Relaxed surfaces of SnTe9Li5Cu3Na6 (C2221)

Miller indices refer to the conventional cell with roughly a = 60.6 Å, b = 6.3 Å, c = 6.3 Å. A slab's termination, or an adsorbate's site, needn't be the most stable one. Unless it was free, the lattice is the bulk crystal's, which may come from another functional.

A (100) slab (6 Cu, 10 Li, 12 Na, 2 Sn and 18 Te atoms), relaxed in r2SCAN:
48
Lattice="6.2679 0 0 0 6.3457 0 0 0 43.1775" pbc="T T F"
Na 4.702 1.586 7.554
Na 1.566 4.759 7.554
Te 1.568 1.586 8.175
Te 4.7 4.76 8.175
Li 0 0 9.782
Cu 3.134 0 9.782
Cu 0 3.173 9.779
Li 3.134 3.173 9.784
Te 4.706 1.586 11.347
Te 1.562 4.759 11.347
Na 1.578 1.59 12.141
Na 4.69 4.755 12.141
Na 4.695 1.553 14.505
Na 1.573 4.793 14.505
Te 1.61 1.587 15.328
Te 4.658 4.758 15.328
Li 0 0 16.911
Li 3.134 3.173 16.93
Cu 3.134 0 16.964
Li 0 3.173 17.086
Te 4.617 1.517 18.537
Te 1.651 4.829 18.537
Sn 0 0 20.173
Te 1.567 1.807 21.589
Te 4.701 4.539 21.589
Sn 3.134 0 23.005
Te 4.785 1.517 24.64
Te 1.483 4.829 24.64
Li 3.134 3.173 26.092
Cu 0 0 26.214
Li 0 3.173 26.247
Li 3.134 0 26.267
Te 1.524 1.587 27.849
Te 4.744 4.758 27.849
Na 4.707 1.553 28.672
Na 1.561 4.793 28.672
Na 1.556 1.59 31.037
Na 4.712 4.755 31.037
Te 4.696 1.586 31.83
Te 1.572 4.759 31.83
Cu 0 0 33.396
Li 3.134 0 33.395
Li 0 3.173 33.394
Cu 3.134 3.173 33.398
Te 1.566 1.586 35.003
Te 4.702 4.76 35.003
Na 4.7 1.586 35.623
Na 1.568 4.759 35.623

A (510) slab (12 Cu, 20 Li, 24 Na, 4 Sn and 36 Te atoms), relaxed in r2SCAN with the first 38 atoms held:
96
Lattice="6.2679 0 0 0 34.6056 0 0 0 27.0387" pbc="T T F"
Na 4.702 13.328 11.249
Li 3.134 2.689 11.382
Sn 3.134 30.436 11.35
Li 0 2.552 11.453
Te 1.568 12.633 11.607
Na 1.572 5.591 11.707
Te 4.657 4.84 12.057
Te 4.744 25.401 12.162
Te 1.567 32.524 12.304
Te 1.566 17.608 12.611
Na 1.562 24.681 12.57
Li 3.134 27.534 12.847
Cu 0 27.584 12.821
Te 4.706 9.838 13.05
Na 4.7 16.914 12.97
Li 0 19.735 13.299
Cu 3.134 19.733 13.3
Na 1.578 9.127 13.421
Te 4.783 29.677 13.448
Te 1.65 2.019 13.59
Na 4.712 22.569 13.618
Cu 0 11.963 13.738
Li 3.134 11.961 13.739
Te 1.572 21.859 13.989
Na 1.566 14.783 14.069
Cu 3.134 4.112 14.218
Li 0 4.162 14.192
Te 4.699 14.088 14.428
Na 4.696 7.016 14.469
Te 4.701 33.778 14.735
Te 1.61 6.295 14.877
Te 1.523 26.856 14.982
Na 4.706 26.106 15.332
Te 4.702 19.063 15.431
Li 3.134 29.145 15.586
Sn 0 1.261 15.689
Li 0 29.008 15.657
Na 1.568 18.368 15.789
Te 4.857 6.914 7.451
Na 1.633 6.219 7.742
Te 1.523 33.655 7.774
Li 3.356 8.974 8.121
Li 0.045 1.19 8.39
Cu 5.914 8.969 8.575
Na 1.502 11.73 8.595
Te 4.65 11.228 8.728
Na 4.699 4.252 8.915
Cu 2.64 0.917 9.101
Te 4.661 30.869 9.096
Te 1.606 3.311 9.177
Te 1.609 23.936 9.366
Na 4.721 23.151 9.613
Te 4.816 16.152 9.817
Sn 0.062 32.928 9.963
Li 0.114 25.983 10.085
Li 3.025 26.075 10.107
Te 1.604 8.453 10.193
Na 1.59 15.516 10.221
Te 4.676 0.536 10.539
Li 3.301 18.219 10.506
Na 4.643 7.583 10.675
Te 1.499 28.263 10.724
Cu 3.203 10.537 10.928
Li 6.193 10.522 10.924
Cu 5.956 18.179 10.893
Na 1.53 21.275 10.866
Te 4.664 20.427 11.148
Te 1.53 11.27 15.89
Cu 2.822 13.518 16.146
Cu 0.069 21.16 16.111
Li 3.059 21.175 16.114
Na 4.664 10.421 16.172
Te 4.633 3.434 16.314
Na 1.509 24.114 16.363
Li 0.167 13.478 16.533
Te 1.542 31.16 16.499
Na 4.724 16.18 16.817
Te 4.737 23.244 16.846
Li 6.159 5.622 16.932
Li 3.248 5.714 16.954
Sn 3.196 33.374 17.075
Te 1.682 15.544 17.221
Na 1.587 8.546 17.426
Te 4.743 7.761 17.673
Te 1.527 0.827 17.942
Te 4.74 28.386 17.862
Cu 5.774 30.78 17.938
Na 1.565 27.445 18.123
Te 1.516 20.468 18.31
Na 4.636 19.967 18.444
Cu 2.78 22.728 18.464
Li 3.179 30.506 18.648
Li 0.222 22.723 18.917
Na 4.767 25.478 19.297
Te 4.657 32.648 19.265
Te 1.723 24.782 19.588

A (601) slab (12 Cu, 20 Li, 24 Na, 4 Sn and 36 Te atoms), relaxed in r2SCAN with the first 33 atoms held:
96
Lattice="6.3457 0 0 3.1729 36.0479 0 0 0 25.5229" pbc="T T F"
Li 3.173 8.75 11.102
Na 4.792 11.775 11.109
Te 4.759 23.8 11.122
Li 6.346 8.9 11.194
Te 8.001 35.851 11.238
Te 4.76 18.786 11.73
Na 4.727 30.817 11.731
Cu 3.173 33.735 11.685
Li 6.346 33.705 11.667
Te 1.517 6.65 11.752
Na 7.932 19.454 12.135
Te 7.932 31.543 12.13
Li 3.173 16.625 12.244
Cu 6.346 16.625 12.243
Na 1.59 13.789 12.334
Te 1.805 2.452 12.761
Te 4.759 14.465 12.765
Te 7.932 26.487 12.758
Na 4.763 27.163 13.189
Cu 3.173 24.328 13.28
Li 6.346 24.327 13.279
Te 4.759 9.409 13.393
Na 4.759 21.498 13.388
Cu 6.346 7.217 13.838
Na 1.554 10.135 13.792
Te 7.932 22.167 13.793
Te 4.69 34.302 13.771
Li 3.173 7.247 13.856
Te 4.828 5.102 14.285
Li 3.173 32.052 14.329
Te 1.586 17.152 14.401
Na 7.965 29.177 14.414
Li 6.346 32.202 14.421
Te 8.079 29.76 7.413
Te 2.255 5.542 7.758
Na 4.792 30.439 7.79
Li 6.583 27.671 7.932
Te 4.884 12.696 7.984
Na 4.69 24.963 8.2
Na 1.609 13.376 8.341
Te 1.4 1.538 8.357
Li 3.31 10.56 8.438
Te 7.881 25.378 8.363
Cu 2.807 27.648 8.39
Te 5.072 8.47 8.729
Cu 6.176 10.717 8.941
Te 8.058 20.387 9.028
Na 7.973 32.286 9.118
Li 3.255 35.387 9.084
Sn 6.428 6.088 9.417
Li 6.019 35.661 9.445
Te 4.217 4.266 9.464
Na 4.772 21.02 9.492
Te 4.748 33.147 9.496
Li 6.528 18.303 9.607
Na 4.738 15.244 9.7
Cu 2.863 18.315 9.993
Te 4.796 28.016 10.01
Te 1.559 16.065 10.053
Sn 6.3 2.215 10.601
Na 7.947 23.037 10.594
Li 3.073 25.926 10.608
Cu 6.435 25.916 10.602
Na 7.864 28.908 10.572
Te 1.7 11.109 10.677
Sn 6.293 2.741 14.812
Na 4.685 12.038 14.949
Cu 3.259 15.029 14.922
Li 6.247 15.02 14.916
Na 4.774 17.911 14.937
Te 4.808 29.872 14.886
Te 4.393 0.726 15.051
Te 1.623 12.928 15.511
Cu 6.033 22.646 15.528
Te 4.73 24.897 15.471
Na 7.904 25.74 15.839
Li 3.354 22.657 15.915
Na 7.945 19.935 16.032
Li 2.803 5.071 16.076
Te 1.588 7.718 16.052
Sn 3.258 35.051 16.148
Na 4.811 8.618 16.397
Li 6.389 5.523 16.484
Te 4.884 20.57 16.492
Cu 2.865 30.378 16.573
Te 8.045 32.634 16.631
Cu 5.979 13.288 17.131
Li 6.484 30.45 17.088
Te 1.198 3.195 17.182
Te 4.706 15.557 17.162
Na 4.76 27.635 17.186
Na 1.517 15.976 17.323
Te 8.04 28.304 17.53
Li 3.41 13.255 17.597
Na 1.626 10.457 17.706
Te 4.914 11.163 18.089

A (111) slab (18 Cu, 30 Li, 36 Na, 6 Sn and 54 Te atoms), relaxed in r2SCAN with the first 52 atoms held:
144
Lattice="8.9193 0 0 -2.2574 30.8358 0 0 0 27.9794" pbc="T T F"
Sn 2.202 1.576 11.623
Te 4.588 0.15 11.674
Li 2.202 4.832 11.859
Li 6.662 4.811 11.858
Te 4.463 6.412 11.943
Te -0.058 6.407 12.004
Na -0.038 9.586 12.209
Na 4.443 9.586 12.199
Li 2.202 11.953 12.375
Li 6.662 11.952 12.375
Te -0.028 13.523 12.49
Te 4.433 13.523 12.488
Na -0.028 16.694 12.72
Na 4.433 16.694 12.718
Li 2.202 19.045 12.89
Li 6.662 19.044 12.889
Te -0.031 20.611 13.007
Te 4.435 20.612 13
Na -0.047 23.764 13.205
Na 4.452 23.76 13.258
Li 2.202 26.186 13.407
Li 6.662 26.165 13.406
Te -0.019 27.797 13.416
Te 4.423 27.781 13.631
Sn 6.662 29.421 13.642
Te 2.123 3.046 13.975
Te 6.797 3.048 13.955
Li 4.46 4.496 14.07
Cu 0 4.615 14.079
Na 2.203 7.075 14.238
Na 6.716 7.072 14.276
Te 2.233 10.225 14.482
Te 6.686 10.224 14.489
Cu 0 11.79 14.599
Cu 4.46 11.793 14.599
Na 2.231 14.142 14.769
Na 6.689 14.142 14.77
Te 2.231 17.313 14.999
Te 6.688 17.313 15
Cu 0 18.881 15.113
Cu 4.46 18.884 15.113
Na 6.685 21.249 15.296
Na 2.235 21.251 15.274
Te 2.26 24.428 15.484
Te 6.659 24.424 15.546
Cu 4.46 26.059 15.634
Li 0 26.178 15.642
Te 2.074 30.686 15.815
Sn 6.717 1.254 16.071
Te -2.074 30.663 16.122
Li 2.257 4.488 16.305
Li 6.717 4.51 16.307
Li 2.076 5.367 7.046
Li 6.58 5.029 7.485
Te 4.355 6.585 7.612
Te -0.14 6.69 7.557
Na -0.043 9.652 8.012
Na 4.418 9.579 8.065
Li 2.21 12.498 8.096
Li 6.636 12.502 8.09
Te -0.035 13.828 8.093
Te 4.422 13.88 8.117
Na -0.021 16.823 8.514
Na 4.438 16.899 8.502
Li 2.183 19.683 8.608
Li 6.709 19.684 8.609
Te 4.447 20.975 8.607
Te -0.012 21.083 8.65
Te 4.162 28.131 8.838
Te -0.186 27.895 8.895
Sn 1.966 29.995 8.915
Na 4.441 24.086 8.957
Na 0.015 24.274 9.043
Te 2.319 3.386 9.482
Li 6.503 29.248 9.49
Te 6.511 3.285 9.584
Li -0.118 4.818 9.601
Cu 4.49 4.866 9.6
Na 2.154 7.244 9.768
Na 6.624 7.252 9.775
Li 2.034 27.011 9.928
Te 2.193 10.521 9.997
Te 6.649 10.529 9.994
Cu -0.033 12.166 10.135
Cu 4.425 12.171 10.126
Na 2.197 14.499 10.323
Na 6.659 14.498 10.321
Te 2.197 17.67 10.493
Te 6.679 17.668 10.492
Cu -0.023 19.343 10.621
Cu 4.438 19.319 10.641
Na 6.673 21.672 10.84
Na 2.222 21.651 10.851
Te 6.664 24.765 11.036
Te 2.292 24.7 11.144
Li 4.602 26.594 11.107
Cu -0.607 26.756 11.134
Te 8.593 0.357 11.47
Te 4.476 6.217 16.433
Te 0.057 6.115 16.53
Na 0.032 9.244 16.585
Na 4.447 9.307 16.584
Li 2.231 11.621 16.838
Li 6.7 11.614 16.839
Te 0.005 13.27 16.917
Te 4.465 13.268 16.917
Na -0.001 16.324 17.085
Na 4.468 16.322 17.092
Li 2.247 18.648 17.358
Li 6.687 18.649 17.367
Te 0.006 20.257 17.436
Te 4.47 20.295 17.452
Na 0.051 23.327 17.623
Na 4.484 23.451 17.734
Li 6.771 25.73 17.91
Cu 4.587 4.181 17.963
Li 2.264 25.646 17.977
Te 4.49 27.294 18.027
Sn 2.301 28.978 18.03
Li 0.061 3.86 18.185
Te 0.046 27.361 18.275
Te 6.592 2.735 18.437
Na 6.689 7.075 18.522
Na 2.307 7.044 18.632
Cu 0.007 11.267 18.567
Cu 4.469 11.279 18.579
Te 2.239 10.134 19.131
Te 6.697 10.128 19.129
Cu 0.003 18.262 19.088
Cu 4.475 18.284 19.081
Na 6.696 13.848 19.164
Na 2.236 13.851 19.166
Te 2.518 3.659 19.259
Te 2.244 17.095 19.621
Te 6.694 17.073 19.61
Na 2.22 20.749 19.744
Na 6.732 20.951 19.675
Cu 0.149 25.221 19.685
Sn 2.451 0.953 19.873
Te -2.113 30.66 19.891
Te 2.252 23.81 20.021
Te 6.823 24.046 20.011
Li 4.442 25.44 20.284
Te 2.544 30.486 20.398
